Relaxed crystal structures

C16H10N2 (P21/c), relaxed in r2SCAN+D4:
{"group": "P2_1/c", "cell": {"a": 3.795, "b": 5.861, "c": 25.449, "beta": 97.48}, "sites": [["C", "4e", -0.0007, 0.0595, 0.386], ["C", "4e", 0.0628, 0.1263, 0.4391], ["C", "4e", 0.0875, 0.2025, 0.3466], ["C", "4e", 0.2149, 0.1601, 0.9522], ["C", "4e", 0.2397, 0.0836, 0.8595], ["C", "4e", 0.3026, 0.0169, 0.9131], ["C", "4e", 0.3306, 0.5662, 0.3198], ["C", "4e", 0.4117, 0.6986, 0.287], ["H", "4e", 0.0394, 0.1498, 0.3055], ["H", "4e", 0.1203, 0.1053, 0.6238], ["H", "4e", 0.2589, 0.1102, 0.9934], ["H", "4e", 0.421, 0.6482, 0.4231], ["H", "4e", 0.4839, 0.6819, 0.7586], ["N", "4e", 0.0363, 0.0305, 0.5239]]}

C14H12O3N4 (P21), relaxed in r2SCAN+D4:
{"group": "P2_1", "cell": {"a": 6.397, "b": 4.659, "c": 20.259, "beta": 96.87}, "sites": [["C", "2a", 0.0187, 0, 0.158], ["C", "2a", 0.0192, 0.8971, 0.4151], ["C", "2a", 0.0613, 0.8562, 0.1009], ["C", "2a", 0.0555, 0.0395, 0.6697], ["C", "2a", 0.0725, 0.7644, 0.3575], ["C", "2a", 0.0763, 0.1469, 0.9262], ["C", "2a", 0.1537, 0.3106, 0.5555], ["C", "2a", 0.1549, 0.4263, 0.811], ["C", "2a", 0.2289, 0.9511, 0.6408], ["C", "2a", 0.247, 0.8825, 0.3252], ["C", "2a", 0.2532, 0.0786, 0.8957], ["C", "2a", 0.2823, 0.0867, 0.5832], ["C", "2a", 0.2948, 0.2104, 0.8362], ["C", "2a", 0.4588, 0.1217, 0.7963], ["H", "2a", 0.0228, 0.9376, 0.7153], ["H", "2a", 0.049, 0.0365, 0.9712], ["H", "2a", 0.1143, 0.0738, 0.436], ["H", "2a", 0.1254, 0.1658, 0.1789], ["H", "2a", 0.2002, 0.9081, 0.0777], ["H", "2a", 0.1831, 0.5256, 0.7646], ["H", "2a", 0.1917, 0.4215, 0.5115], ["H", "2a", 0.3056, 0.4873, 0.2849], ["H", "2a", 0.3284, 0.7798, 0.6629], ["H", "2a", 0.4379, 0.3828, 0.4151], ["H", "2a", 0.4914, 0.398, 0.2025], ["H", "2a", 0.4812, 0.644, 0.4741], ["O", "2a", 0.3135, 0.1304, 0.335], ["O", "2a", 0.3399, 0.73, 0.9751], ["O", "2a", 0.4295, 0.3347, 0.0908], ["N", "2a", 0.3291, 0.7037, 0.2814], ["N", "2a", 0.3974, 0.8658, 0.9288], ["N", "2a", 0.4552, 0.9961, 0.5543], ["N", "2a", 0.4686, 0.8062, 0.2422]]}

C9H11O2N3S (Cc), relaxed in r2SCAN+D4:
{"group": "Cc", "cell": {"a": 17.66, "b": 4.676, "c": 12.258, "beta": 106.8}, "sites": [["C", "4a", 0, 0.0167, 0], ["C", "4a", 0.0718, 0.2745, 0.3963], ["C", "4a", 0.2083, 0.4208, 0.2476], ["C", "4a", 0.2361, 0.369, 0.1536], ["C", "4a", 0.2447, 0.3759, 0.8263], ["C", "4a", 0.2996, 0.4759, 0.6385], ["C", "4a", 0.3094, 0.2168, 0.8145], ["C", "4a", 0.3351, 0.2681, 0.7173], ["C", "4a", 0.3486, 0.0214, 0.9027], ["H", "4a", 0.0556, 0.3505, 0.3087], ["H", "4a", 0.0697, 0.4489, 0.454], ["H", "4a", 0.1322, 0.1918, 0.4191], ["H", "4a", 0.1584, 0.2992, 0.2559], ["H", "4a", 0.1605, 0.0692, 0.0986], ["H", "4a", 0.2232, 0.3338, 0.8991], ["H", "4a", 0.3212, 0.4842, 0.0659], ["H", "4a", 0.3279, -0.0153, 0.4785], ["H", "4a", 0.4147, -0.018, 0.7631], ["H", "4a", 0.435, 0.2209, 0.5696], ["H", "4a", 0.4864, 0.4545, 0.3306], ["O", "4a", 0.2025, 0.169, 0.0754], ["O", "4a", 0.3954, 0.1164, 0.6988], ["N", "4a", 0.0159, 0.0545, 0.4037], ["N", "4a", 0.4077, 0.1363, 0.3971], ["N", "4a", 0.4433, 0.2856, 0.4945], ["S", "4a", 0.0474, 0.13, 0.6281]]}

C6H7O2N3 (P212121), relaxed in r2SCAN+D4:
{"group": "P2_12_12_1", "cell": {"a": 3.628, "b": 10.113, "c": 16.985}, "sites": [["C", "4a", 0.0351, 0.1119, 0.0231], ["C", "4a", 0.0583, 0.1456, 0.101], ["C", "4a", 0.0753, 0.5606, 0.3396], ["C", "4a", 0.1235, 0.4908, 0.4973], ["C", "4a", 0.2369, 0.437, 0.3614], ["C", "4a", 0.2438, 0.5963, 0.9398], ["H", "4a", 0.0637, 0.1835, 0.2521], ["H", "4a", -0.0298, 0.72, 0.8256], ["H", "4a", 0.1359, 0.1769, 0.9776], ["H", "4a", 0.1576, 0.541, 0.2193], ["H", "4a", 0.1174, 0.6884, 0.9573], ["H", "4a", 0.014, 0.6044, 0.7569], ["H", "4a", 0.1799, 0.2392, 0.1184], ["O", "4a", 0.0574, 0.5379, 0.629], ["O", "4a", 0.1893, 0.6489, 0.0956], ["N", "4a", 0.0489, 0.5954, 0.2635], ["N", "4a", 0.1397, 0.6497, 0.8028], ["N", "4a", 0.164, 0.4582, 0.5774]]}

C18H14O2N4 (C2/c), relaxed in r2SCAN+D4:
{"group": "C2/c", "cell": {"a": 17.363, "b": 9.113, "c": 9.551, "beta": 105.28}, "sites": [["C", "8f", 0.0292, 0.0857, 0.2121], ["C", "8f", 0.0319, 0.3511, 0.2176], ["C", "8f", 0.0599, 0.2175, 0.179], ["C", "8f", 0.0984, 0.4135, 0.7862], ["C", "8f", 0.1371, 0.2646, 0.5892], ["C", "8f", 0.1401, 0.2896, 0.7343], ["C", "8f", 0.1802, 0.1479, 0.5548], ["C", "8f", 0.1855, 0.1942, 0.8372], ["C", "8f", 0.228, 0.0833, 0.7919], ["H", "8f", 0.0518, 0.0166, 0.6814], ["H", "8f", 0.0827, 0.4809, 0.0905], ["H", "8f", 0.1024, 0.3324, 0.5024], ["H", "8f", 0.1073, 0.2194, 0.1247], ["H", "8f", 0.1775, 0.1265, 0.4421], ["H", "8f", 0.1882, 0.2077, 0.9507], ["H", "8f", 0.2342, 0.4886, 0.1282], ["O", "8f", 0.0928, 0.4158, 0.9121], ["N", "8f", 0.0691, 0.4804, 0.1879], ["N", "8f", 0.2259, 0.0586, 0.653]]}

C16H15N3 (P-1), relaxed in r2SCAN+D4:
{"group": "P-1", "cell": {"a": 7.917, "b": 7.838, "c": 9.843, "alpha": 88.92, "beta": 83.17, "gamma": 89.95}, "sites": [["C", "2i", 0.0329, 0.2785, 0.4332], ["C", "2i", 0.0644, 0.7642, 0.1247], ["C", "2i", 0.0723, 0.5009, 0.2543], ["C", "2i", 0.0818, 0.5379, 0.7923], ["C", "2i", 0.0906, 0.1843, 0.5392], ["C", "2i", 0.1462, 0.389, 0.3525], ["C", "2i", 0.1494, 0.73, 0.5923], ["C", "2i", 0.1547, 0.4224, 0.881], ["C", "2i", 0.1666, 0.7029, 0.7433], ["C", "2i", 0.169, 0.907, 0.1032], ["C", "2i", 0.259, 0.1935, 0.5647], ["C", "2i", 0.3059, 0.8727, 0.1762], ["C", "2i", 0.3175, 0.3924, 0.376], ["C", "2i", 0.3197, 0.4598, 0.9343], ["C", "2i", 0.3732, 0.2952, 0.4812], ["C", "2i", 0.4557, 0.9837, 0.1875], ["H", "2i", 0.0013, 0.1034, 0.6028], ["H", "2i", 0.1075, 0.8088, 0.8028], ["H", "2i", 0.1476, 0.02, 0.0433], ["H", "2i", 0.205, 0.851, 0.5532], ["H", "2i", 0.2197, 0.6298, 0.5337], ["H", "2i", 0.3005, 0.7008, 0.7589], ["H", "2i", 0.3006, 0.1216, 0.6495], ["H", "2i", 0.3316, 0.5931, 0.961], ["H", "2i", 0.33, 0.3799, 0.0246], ["H", "2i", 0.4048, 0.476, 0.3145], ["H", "2i", 0.4274, 0.4292, 0.8584], ["H", "2i", 0.4487, 0.0996, 0.1256], ["H", "2i", 0.4255, 0.0815, 0.8475], ["H", "2i", 0.4601, 0.0209, 0.2933], ["H", "2i", 0.5049, 0.3015, 0.5002], ["N", "2i", 0.0834, 0.2739, 0.9199], ["N", "2i", 0.1456, 0.6529, 0.2093], ["N", "2i", 0.2933, 0.7194, 0.241]]}

C17H17O2N (P-1), relaxed in r2SCAN+D4:
{"group": "P-1", "cell": {"a": 4.665, "b": 12.636, "c": 13.536, "alpha": 63.25, "beta": 80.96, "gamma": 80.54}, "sites": [["C", "2i", 0.0336, 0.2514, 0.4745], ["C", "2i", 0.0271, 0.733, 0.4325], ["C", "2i", 0.0377, 0.1586, 0.0154], ["C", "2i", 0.0664, 0.3539, 0.6871], ["C", "2i", 0.0874, 0.3001, 0.1215], ["C", "2i", 0.0992, 0.6615, 0.9601], ["C", "2i", 0.1032, 0.564, 0.7949], ["C", "2i", 0.1143, 0.3457, 0.5905], ["C", "2i", 0.1096, 0.8303, 0.5493], ["C", "2i", 0.1246, 0.7328, 0.0127], ["C", "2i", 0.2281, 0.1154, 0.1], ["C", "2i", 0.2215, 0.4281, 0.7158], ["C", "2i", 0.2544, 0.1867, 0.1548], ["C", "2i", 0.3898, 0.0019, 0.1342], ["C", "2i", 0.4024, 0.9688, 0.729], ["C", "2i", 0.4423, 0.1415, 0.2404], ["C", "2i", 0.4293, 0.0395, 0.7825], ["H", "2i", 0.0203, 0.1037, 0.9745], ["H", "2i", 0.0511, 0.1033, 0.4364], ["H", "2i", 0.0895, 0.6997, 0.2482], ["H", "2i", 0.1981, 0.3016, 0.4116], ["H", "2i", 0.1901, 0.7833, 0.3687], ["H", "2i", 0.226, 0.5754, 0.9842], ["H", "2i", 0.2185, 0.7814, 0.6257], ["H", "2i", 0.271, 0.3989, 0.5257], ["H", "2i", 0.2705, 0.8763, 0.4815], ["H", "2i", 0.2748, 0.6997, 0.076], ["H", "2i", 0.2574, 1.002, 0.6638], ["H", "2i", 0.3244, 0.381, 0.1842], ["H", "2i", 0.3067, 0.1266, 0.7573], ["H", "2i", 0.3587, 0.4858, 0.6449], ["H", "2i", 0.3686, 0.9477, 0.0929], ["H", "2i", 0.3587, 0.3738, 0.7836], ["H", "2i", 0.4638, 0.195, 0.2821], ["O", "2i", 0.0013, 0.5001, 0.7536], ["O", "2i", 0.363, 0.5635, 0.7993], ["N", "2i", 0.1202, 0.3717, 0.1732]]}

C7H7N2SBr (C2/c), relaxed in r2SCAN+D4:
{"group": "C2/c", "cell": {"a": 14.693, "b": 7.894, "c": 15.028, "beta": 91.41}, "sites": [["C", "8f", 0.1118, 0.1731, 0.0701], ["C", "8f", 0.1179, 0.3886, 0.7828], ["C", "8f", 0.1271, 0.4598, 0.6989], ["C", "8f", 0.133, 0.4872, 0.8581], ["C", "8f", 0.1516, 0.3703, 0.1895], ["C", "8f", 0.1571, 0.3433, 0.35], ["C", "8f", 0.166, 0.2726, 0.2661], ["H", "8f", 0.0105, 0.0543, 0.4184], ["H", "8f", 0.0119, 0.2123, 0.1588], ["H", "8f", 0.0992, 0.2567, 0.7893], ["H", "8f", 0.1262, 0.4303, 0.9231], ["H", "8f", 0.1704, 0.2671, 0.4087], ["H", "8f", 0.1857, 0.1414, 0.2582], ["H", "8f", 0.2217, 0.329, 0.0709], ["N", "8f", 0.0356, 0.1333, 0.1119], ["N", "8f", 0.1645, 0.2964, 0.1049], ["S", "8f", 0.1421, 0.0703, 0.9761], ["Br", "8f", 0.1085, 0.3206, 0.5976]]}

C13H9N5Cl2 (P-1), relaxed in r2SCAN+D4:
{"group": "P-1", "cell": {"a": 7.187, "b": 9.745, "c": 9.957, "alpha": 81.16, "beta": 69.78, "gamma": 77.74}, "sites": [["C", "2i", 0.0231, 0.3216, 0.1227], ["C", "2i", 0.0331, 0.8118, 0.0393], ["C", "2i", 0.0903, 0.2144, 0.0313], ["C", "2i", 0.1245, 0.1221, 0.5795], ["C", "2i", 0.1671, 0.5946, 0.8563], ["C", "2i", 0.1872, 0.987, 0.634], ["C", "2i", 0.2225, 0.7296, 0.0189], ["C", "2i", 0.2231, 0.231, 0.5768], ["C", "2i", 0.2887, 0.6219, 0.9287], ["C", "2i", 0.3451, 0.96, 0.6898], ["C", "2i", 0.3814, 0.2048, 0.6322], ["C", "2i", 0.4198, 0.4376, 0.6904], ["C", "2i", 0.4395, 0.0696, 0.6913], ["H", "2i", 0.0193, 0.1042, 0.8901], ["H", "2i", -0.0007, 0.1439, 0.5386], ["H", "2i", 0.114, 0.9009, 0.6339], ["H", "2i", 0.1175, 0.448, 0.7494], ["H", "2i", 0.1798, 0.3357, 0.53], ["H", "2i", 0.2389, 0.1525, 0.0162], ["H", "2i", 0.3192, 0.7487, 0.0743], ["H", "2i", 0.3939, 0.8553, 0.7333], ["H", "2i", 0.4358, 0.5581, 0.9128], ["N", "2i", 0.2271, 0.4823, 0.7702], ["N", "2i", 0.2658, 0.5807, 0.4251], ["N", "2i", 0.3147, 0.6922, 0.4469], ["N", "2i", 0.4247, 0.4966, 0.341], ["N", "2i", 0.4848, 0.3147, 0.6277], ["Cl", "2i", 0.1767, 0.355, 0.2107], ["Cl", "2i", 0.3739, 0.9623, 0.2297]]}

C14H9N2Cl (P21), relaxed in r2SCAN+D4:
{"group": "P2_1", "cell": {"a": 9.386, "b": 4.727, "c": 12.326, "beta": 103.72}, "sites": [["C", "2a", 0.0227, 0, 0.3781], ["C", "2a", 0.0518, 0.7324, 0.825], ["C", "2a", 0.0937, 0.9175, 0.2925], ["C", "2a", 0.0956, 0.8629, 0.9306], ["C", "2a", 0.1215, 0.8133, 0.7392], ["C", "2a", 0.2036, 0.0642, 0.9501], ["C", "2a", 0.2107, 0.7021, 0.3123], ["C", "2a", 0.2321, 0.0214, 0.7598], ["C", "2a", 0.2545, 0.5584, 0.4142], ["C", "2a", 0.2714, 0.1414, 0.8641], ["C", "2a", 0.2812, 0.6379, 0.2272], ["C", "2a", 0.3649, 0.3562, 0.4295], ["C", "2a", 0.3909, 0.4359, 0.2429], ["C", "2a", 0.4335, 0.2937, 0.3442], ["H", "2a", 0.0423, 0.8044, 0.9961], ["H", "2a", 0.0542, 0.9058, 0.4607], ["H", "2a", 0.2033, 0.6023, 0.4825], ["H", "2a", 0.2359, 0.1661, 0.0309], ["H", "2a", 0.2489, 0.7494, 0.1487], ["H", "2a", 0.2841, 0.0811, 0.6938], ["H", "2a", 0.3975, 0.2449, 0.5084], ["H", "2a", 0.4443, 0.3905, 0.176], ["H", "2a", 0.4811, 0.6348, 0.6439], ["N", "2a", 0.0552, 0.0347, 0.1926], ["N", "2a", 0.0816, 0.6904, 0.6368], ["Cl", "2a", 0.4079, 0.3962, 0.8937]]}

C15H14ON2 (P-1), relaxed in r2SCAN+D4:
{"group": "P-1", "cell": {"a": 6.255, "b": 8.565, "c": 11.178, "alpha": 87.13, "beta": 76.48, "gamma": 82.97}, "sites": [["C", "2i", 0.0194, 0.4396, 0.2154], ["C", "2i", 0.0229, 0.6436, 0.6539], ["C", "2i", 0.0321, 0.2462, 0.0506], ["C", "2i", 0.0521, 0.8164, 0.653], ["C", "2i", 0.0928, 0.1381, 0.6451], ["C", "2i", 0.1156, 0.9131, 0.3342], ["C", "2i", 0.1347, 0.073, 0.3303], ["C", "2i", 0.1426, 0.3388, 0.1097], ["C", "2i", 0.1481, 0.1528, 0.9531], ["C", "2i", 0.2598, 0.869, 0.6338], ["C", "2i", 0.28, 0.0292, 0.6298], ["C", "2i", 0.3375, 0.4808, 0.675], ["C", "2i", 0.3717, 0.3358, 0.0701], ["C", "2i", 0.3764, 0.1498, 0.9144], ["C", "2i", 0.4879, 0.2415, 0.9729], ["H", "2i", 0.0609, 0.083, 0.9064], ["H", "2i", 0.1133, 0.5383, 0.2204], ["H", "2i", 0.1153, 0.3699, 0.3875], ["H", "2i", 0.1091, 0.2627, 0.6385], ["H", "2i", 0.1454, 0.7522, 0.9177], ["H", "2i", 0.2609, 0.8274, 0.3237], ["H", "2i", 0.2351, 0.4247, 0.8575], ["H", "2i", 0.2966, 0.1135, 0.316], ["H", "2i", 0.3067, 0.572, 0.5047], ["H", "2i", 0.3347, 0.7591, 0.059], ["H", "2i", 0.4072, 0.7848, 0.6183], ["H", "2i", 0.4422, 0.0695, 0.612], ["H", "2i", 0.4585, 0.4084, 0.1152], ["H", "2i", 0.4666, 0.077, 0.8386], ["O", "2i", 0.4725, 0.588, 0.3488], ["N", "2i", 0.2068, 0.5036, 0.7911], ["N", "2i", 0.2221, 0.5468, 0.5924]]}

C14H7O3N2Cl2F (P-1), relaxed in r2SCAN+D4:
{"group": "P-1", "cell": {"a": 8.491, "b": 9.324, "c": 9.812, "alpha": 64.82, "beta": 77.71, "gamma": 70.46}, "sites": [["C", "2i", 0.0004, 0.4217, 0.3792], ["C", "2i", 0.0511, 0.716, 0.5158], ["C", "2i", 0.0744, 0.1434, 0.5766], ["C", "2i", 0.0972, 0.4477, 0.7288], ["C", "2i", 0.2161, 0.716, 0.5205], ["C", "2i", 0.2537, 0.4568, 0.7389], ["C", "2i", 0.2487, 0.0363, 0.1428], ["C", "2i", 0.2417, 0.9542, 0.9555], ["C", "2i", 0.2759, 0.8755, 0.2524], ["C", "2i", 0.2659, 0.7916, 0.0565], ["C", "2i", 0.3099, 0.5915, 0.6387], ["C", "2i", 0.2852, 0.7513, 0.2062], ["C", "2i", 0.4336, 0.8547, 0.4419], ["C", "2i", 0.4583, 0.7704, 0.6081], ["H", "2i", 0.0512, 0.3446, 0.8079], ["H", "2i", 0.1964, 0.1658, 0.5674], ["H", "2i", 0.2283, 0.9888, 0.8377], ["H", "2i", 0.3318, 0.3592, 0.8258], ["H", "2i", 0.3087, 0.625, 0.2859], ["H", "2i", 0.3575, 0.8284, 0.6739], ["H", "2i", 0.4214, 0.229, 0.372], ["O", "2i", 0.0539, 0.0079, 0.6557], ["O", "2i", 0.4607, 0.6015, 0.6545], ["O", "2i", 0.4734, 0.0714, 0.6534], ["N", "2i", 0.2341, 0.0729, 0], ["N", "2i", 0.2958, 0.8316, 0.407], ["Cl", "2i", 0.2264, 0.2017, 0.1887], ["Cl", "2i", 0.2741, 0.6405, -0.0044], ["F", "2i", 0.1578, 0.4247, 0.3814]]}

C20H19O4NS (P1), relaxed in r2SCAN+D4:
{"group": "P1", "cell": {"a": 5.427, "b": 8.07, "c": 10.52, "alpha": 99.73, "beta": 104.98, "gamma": 93.72}, "sites": [["C", "1a", 0, 0, 0], ["C", "1a", -0.0028, 0.1693, 0.9578], ["C", "1a", 0.0027, 0.4866, 0.885], ["C", "1a", 0.0495, 0.0103, 0.1512], ["C", "1a", 0.1473, 0.5223, 0.3119], ["C", "1a", 0.1616, 0.2144, 0.884], ["C", "1a", 0.1643, 0.3725, 0.848], ["C", "1a", 0.1832, 0.5802, 0.4475], ["C", "1a", 0.2232, 0.0738, 0.4482], ["C", "1a", 0.3052, 0.106, 0.2304], ["C", "1a", 0.3265, 0.5763, 0.2491], ["C", "1a", 0.3996, 0.6916, 0.5228], ["C", "1a", 0.4277, 0.7499, 0.6677], ["C", "1a", 0.5406, 0.6889, 0.3229], ["C", "1a", 0.5586, 0.2584, 0.5915], ["C", "1a", 0.5789, 0.7453, 0.4596], ["C", "1a", 0.5955, 0.2421, 0.451], ["C", "1a", 0.6772, 0.8495, 0.7529], ["C", "1a", 0.8296, 0.2825, 0.9912], ["C", "1a", 0.8337, 0.4404, 0.9557], ["H", "1a", -0.0204, 0.4358, 0.254], ["H", "1a", 0.0099, 0.6106, 0.8593], ["H", "1a", 0.0437, 0.8829, 0.174], ["H", "1a", 0.0453, 0.5417, 0.4982], ["H", "1a", 0.1446, 0.9315, 0.9651], ["H", "1a", 0.291, 0.1263, 0.8575], ["H", "1a", 0.2947, 0.4081, 0.7924], ["H", "1a", 0.2982, 0.5301, 0.143], ["H", "1a", 0.5043, 0.3817, 0.6273], ["H", "1a", 0.6132, 0.3636, 0.4204], ["H", "1a", 0.6801, 0.7325, 0.2751], ["H", "1a", 0.6901, 0.9744, 0.726], ["H", "1a", 0.6951, 0.2462, 0.0446], ["H", "1a", 0.7245, 0.2322, 0.6657], ["H", "1a", 0.7486, 0.8312, 0.515], ["H", "1a", 0.7063, 0.529, 0.9835], ["H", "1a", 0.7576, 0.1742, 0.4395], ["H", "1a", 0.8407, 0.7887, 0.7324], ["H", "1a", 0.8971, 0.0676, 0.1873], ["O", "1a", 0.0288, 0.9771, 0.4124], ["O", "1a", 0.2548, 0.7167, 0.7173], ["O", "1a", 0.3463, 0.1326, 0.5784], ["O", "1a", 0.4679, 0.1563, 0.181], ["N", "1a", 0.3564, 0.1417, 0.3696], ["S", "1a", 0.6866, 0.8726, 0.9275]]}
